Relaxed structures: P42/mnm CoGa3(001) on R-3m Ti8C5(01-12)

1 cell of CoGa3(001) on 1 of Ti8C5(01-12), with [010] along [01-1-1]; the film is strained by −0.7% and −1.4% in the plane and +1.4% along its normal. The learned potential PET-MAD placed the film on the substrate, for up to three pairs of terminations. DFT then relaxed up to 6 Å on each side of the interface, with the rest of the substrate held and the rest of the film rigid, and the same atoms of each slab alone.

The interface (15 C, 8 Co, 24 Ga and 24 Ti atoms), relaxed in r2SCAN+rVV10:
71
Lattice="6.0741 0 0 0 6.117 0 0 0 38.4" pbc="T T F"
C 2.959 3.055 7.047
C 5.948 6.115 7.043
C 5.959 3.057 7.112
Ti 1.358 1.585 7.2
Ti 4.506 1.587 7.192
Ti 1.357 4.527 7.202
Ti 4.505 4.529 7.194
Ti 6.046 0 9.277
C 1.42 1.528 9.257
Ti 2.87 3.057 9.272
Ti 6.041 3.057 9.261
C 1.419 4.585 9.257
Ti 2.865 6.116 9.288
Ti 1.478 1.484 11.352
C 2.962 3.058 11.395
Ti 1.478 4.635 11.351
C 2.959 6.116 11.403
C 5.993 6.115 11.398
Ti 4.434 1.489 11.459
Ti 4.434 4.628 11.459
Ti 3.05 0.005 13.506
C 4.497 1.533 13.55
Ti 3.063 3.06 13.545
C 4.496 4.591 13.547
Ti 5.938 0.006 13.555
Ti 5.944 3.06 13.602
Ti 4.547 1.569 15.646
Ti 4.55 4.562 15.637
C 6.035 0.012 15.736
C 2.981 3.066 15.664
C 6.025 3.063 15.712
Ti 1.419 4.559 15.703
Ti 1.433 1.575 15.754
Ti 2.919 3.094 17.686
Ti 0.074 0.014 17.833
Ti 0.115 3.052 17.825
C 1.526 4.629 17.811
C 1.521 1.528 17.883
Ti 2.899 6.114 18.006
Ga 4.313 1.804 19.387
Ga 4.659 4.393 19.358
Co 1.786 1.779 19.836
Ga 1.799 4.294 19.896
Ga 5.984 0.371 20.619
Co 3.551 5.986 20.565
Ga 3.38 1.783 21.894
Ga 0.659 2.746 21.909
Ga 4.655 4.565 22.089
Ga 1.926 5.769 22.187
Ga 5.684 0.627 23.413
Co 4.762 2.734 23.578
Co 0.535 4.604 23.646
Ga 2.599 3.546 23.662
Ga 3.566 1.542 25.244
Ga 0.521 2.744 25.165
Ga 4.746 4.613 25.155
Ga 1.709 5.797 25.249
Co 1.697 1.566 26.788
Co 3.577 5.781 26.799
Ga 5.665 0.62 26.88
Ga 2.646 3.671 26.866
Ga 1.669 5.757 28.33
Ga 3.521 1.551 28.401
Ga 0.599 2.687 28.548
Ga 4.713 4.658 28.564
Co 4.759 2.739 29.913
Co 0.58 4.673 30.062
Ga 5.162 0.479 30.364
Ga 2.744 3.737 30.401
Ga 1.677 0.396 31.067
Ga 0.501 2.675 31.391

The strained slab of P42/mnm CoGa3(001) alone (8 Co and 24 Ga atoms), relaxed in r2SCAN+rVV10:
32
Lattice="6.0741 0 0 0 6.117 0 0 0 25.6" pbc="T T F"
Ga 3.531 1.654 6.648
Ga 4.75 3.932 6.948
Ga 5.815 0.593 7.604
Ga 2.195 3.834 7.61
Co 3.667 5.765 7.935
Co 1.743 1.589 8.113
Ga 1.703 5.759 9.396
Ga 3.666 1.615 9.466
Ga 0.51 2.813 9.582
Ga 4.733 4.709 9.702
Ga 5.752 0.677 11.089
Ga 2.662 3.687 11.094
Co 4.774 2.765 11.214
Co 0.593 4.675 11.206
Ga 4.793 4.656 12.748
Ga 3.612 1.585 12.836
Ga 0.567 2.787 12.757
Ga 1.755 5.84 12.841
Co 1.743 1.609 14.38
Co 3.623 5.824 14.392
Ga 5.711 0.663 14.472
Ga 2.692 3.714 14.458
Ga 1.715 5.8 15.922
Ga 3.568 1.594 15.993
Ga 0.646 2.73 16.14
Ga 4.759 4.701 16.157
Co 4.806 2.782 17.505
Co 0.627 4.716 17.654
Ga 5.209 0.522 17.956
Ga 2.79 3.78 17.994
Ga 1.723 0.439 18.66
Ga 0.548 2.717 18.984

The interface (15 C, 8 Co, 24 Ga and 24 Ti atoms), relaxed in r2SCAN+rVV10:
71
Lattice="6.0741 0 0 0 6.117 0 0 0 38.4" pbc="T T F"
C 2.959 3.055 7.24
C 5.948 6.115 7.235
C 5.959 3.057 7.304
Ti 1.358 1.585 7.393
Ti 4.506 1.587 7.384
Ti 1.357 4.527 7.394
Ti 4.505 4.529 7.386
C 1.42 1.528 9.449
C 1.419 4.585 9.449
Ti 6.046 0 9.47
Ti 2.87 3.057 9.464
Ti 6.041 3.057 9.454
Ti 2.865 6.116 9.48
Ti 1.478 1.484 11.544
Ti 1.478 4.635 11.543
C 2.962 3.058 11.588
C 2.959 6.116 11.595
C 5.993 6.115 11.59
Ti 4.434 1.489 11.651
Ti 4.434 4.628 11.651
Ti 3.043 0.002 13.7
Ti 5.934 0.006 13.74
C 4.492 1.531 13.74
Ti 3.058 3.057 13.748
C 4.496 4.586 13.738
Ti 5.947 3.054 13.778
Ti 4.553 1.567 15.834
Ti 4.551 4.554 15.818
C 6.04 0.005 15.903
Ti 1.429 1.586 15.93
C 2.996 3.059 15.913
C 6.024 3.063 15.885
Ti 1.426 4.537 15.905
Ti 2.957 3.108 17.987
C 1.51 4.617 17.969
Ti 0.017 6.095 17.985
Ti 2.907 0.043 18.143
C 1.5 1.531 18.056
Ti 0.08 3.04 18.054
Ga 4.539 1.577 19.755
Ga 1.461 4.598 20.006
Co 5.304 3.761 20.175
Co 3.663 5.544 20.217
Ga 3.459 3.6 21.588
Ga 5.543 5.673 21.584
Ga 2.392 0.657 21.694
Ga 0.47 2.543 21.709
Ga 4.467 1.566 23.21
Co 0.523 0.661 23.335
Co 2.356 2.528 23.335
Ga 1.459 4.658 23.275
Ga 0.463 2.557 24.836
Ga 2.405 0.641 24.851
Ga 3.534 3.684 24.999
Ga 5.424 5.613 24.998
Ga 4.484 1.589 26.538
Co 5.415 3.7 26.54
Ga 1.441 4.65 26.537
Co 3.538 5.603 26.537
Ga 3.497 3.754 28.102
Ga 5.461 5.547 28.102
Ga 2.325 0.593 28.224
Ga 0.542 2.601 28.238
Ga 4.472 1.584 29.529
Co 0.523 0.626 29.782
Co 2.36 2.559 29.777
Ga 1.428 4.646 30.104
Ga 2.568 0.648 31.239
Ga 0.31 2.534 31.249
Ga 3.908 3.594 31.195
Ga 5.049 5.739 31.241

The strained slab of P42/mnm CoGa3(001) alone (8 Co and 24 Ga atoms), relaxed in r2SCAN+rVV10:
32
Lattice="6.0741 0 0 0 6.117 0 0 0 25.6" pbc="T T F"
Ga 4.455 1.603 7.084
Ga 1.421 4.657 7.076
Co 5.335 3.772 7.499
Co 3.579 5.549 7.499
Ga 3.437 3.642 8.831
Ga 5.482 5.683 8.824
Ga 2.339 0.671 8.935
Ga 0.5 2.534 8.937
Ga 4.456 1.598 10.466
Ga 1.419 4.66 10.489
Co 0.488 0.658 10.59
Co 2.353 2.546 10.591
Ga 2.38 0.648 12.108
Ga 0.459 2.558 12.105
Ga 3.518 3.703 12.259
Ga 5.399 5.614 12.257
Ga 4.465 1.598 13.802
Co 5.397 3.709 13.803
Ga 1.422 4.659 13.801
Co 3.519 5.612 13.801
Ga 3.478 3.763 15.366
Ga 5.442 5.556 15.366
Ga 2.306 0.602 15.488
Ga 0.523 2.61 15.502
Ga 4.454 1.593 16.793
Co 0.504 0.635 17.046
Co 2.341 2.568 17.041
Ga 1.409 4.655 17.368
Ga 2.549 0.657 18.503
Ga 0.291 2.543 18.513
Ga 3.889 3.603 18.459
Ga 5.03 5.748 18.505

The interface (15 C, 8 Co, 24 Ga and 24 Ti atoms), relaxed in r2SCAN+rVV10:
71
Lattice="6.0741 0 0 0 6.117 0 0 0 38.4" pbc="T T F"
C 2.959 3.055 7.073
C 5.959 3.057 7.138
C 5.948 6.115 7.068
Ti 1.358 1.585 7.226
Ti 4.506 1.587 7.217
Ti 1.357 4.527 7.227
Ti 4.505 4.529 7.219
Ti 6.046 0 9.303
C 1.42 1.528 9.282
Ti 2.87 3.057 9.298
Ti 6.041 3.057 9.287
C 1.419 4.585 9.283
Ti 2.865 6.116 9.313
Ti 1.478 1.484 11.377
C 2.962 3.058 11.421
Ti 1.478 4.635 11.376
C 2.959 6.116 11.429
C 5.993 6.115 11.424
Ti 4.434 1.489 11.484
Ti 4.434 4.628 11.484
Ti 3.052 6.112 13.531
C 4.495 1.528 13.575
Ti 3.062 3.058 13.583
Ti 5.942 3.056 13.612
C 4.494 4.582 13.58
Ti 5.935 6.11 13.572
Ti 1.451 1.551 15.738
Ti 4.549 1.553 15.66
C 6.033 3.044 15.691
Ti 1.434 4.538 15.745
Ti 4.543 4.547 15.683
C 6.034 6.109 15.747
C 2.994 3.047 15.752
Ti 0.058 0.014 17.801
Ti 0.105 3.009 17.769
Ti 2.886 3.048 17.811
C 1.524 4.619 17.837
C 1.542 1.477 17.863
Ti 2.819 6.091 18.385
Ga 4.595 4.469 19.147
Ga 4.608 1.813 19.42
Ga 0.906 4.343 19.856
Ga 1.333 1.686 19.975
Ga 5.293 0.159 21.138
Ga 3.039 3.922 21.089
Co 3.342 1.57 21.416
Co 1.516 5.874 21.454
Ga 1.461 1.668 22.861
Ga 3.39 5.803 22.93
Ga 4.53 2.748 23.024
Ga 0.377 4.693 23.094
Ga 2.45 3.683 24.542
Ga 5.469 0.663 24.552
Co 0.329 2.773 24.575
Co 4.525 4.674 24.677
Ga 4.532 2.797 26.187
Ga 0.309 4.662 26.184
Ga 1.492 1.614 26.276
Ga 3.341 5.858 26.265
Co 3.351 1.615 27.82
Co 1.487 5.85 27.82
Ga 5.452 0.668 27.895
Ga 2.414 3.731 27.896
Ga 1.484 1.615 29.434
Ga 3.345 5.85 29.438
Ga 4.45 2.722 29.563
Ga 0.396 4.745 29.574
Co 0.268 2.834 30.923
Co 4.567 4.629 30.919
Ga 5.457 0.671 31.316
Ga 2.42 3.725 31.325

The strained slab of P42/mnm CoGa3(001) alone (8 Co and 24 Ga atoms), relaxed in r2SCAN+rVV10:
32
Lattice="6.0741 0 0 0 6.117 0 0 0 25.6" pbc="T T F"
Ga 1.311 1.456 7.079
Ga 3.539 5.896 7.08
Ga 5.057 2.559 7.189
Ga 5.874 4.809 7.153
Ga 2.424 3.672 8.142
Co 3.34 1.634 8.548
Co 1.512 5.712 8.538
Ga 5.46 0.608 8.874
Ga 1.532 1.636 10.072
Ga 3.308 5.718 10.081
Ga 4.474 2.813 10.219
Ga 0.375 4.53 10.21
Ga 5.468 0.614 11.757
Co 0.332 2.717 11.802
Ga 2.425 3.672 11.82
Co 4.517 4.633 11.802
Ga 4.538 2.741 13.371
Ga 0.314 4.606 13.368
Ga 3.346 5.802 13.449
Ga 1.498 1.558 13.46
Co 3.356 1.558 15.004
Co 1.492 5.794 15.004
Ga 5.458 0.612 15.079
Ga 2.419 3.675 15.08
Ga 1.49 1.559 16.618
Ga 3.35 5.794 16.622
Ga 4.455 2.666 16.747
Ga 0.402 4.689 16.758
Co 0.274 2.778 18.107
Co 4.573 4.573 18.103
Ga 5.462 0.615 18.5
Ga 2.425 3.669 18.509
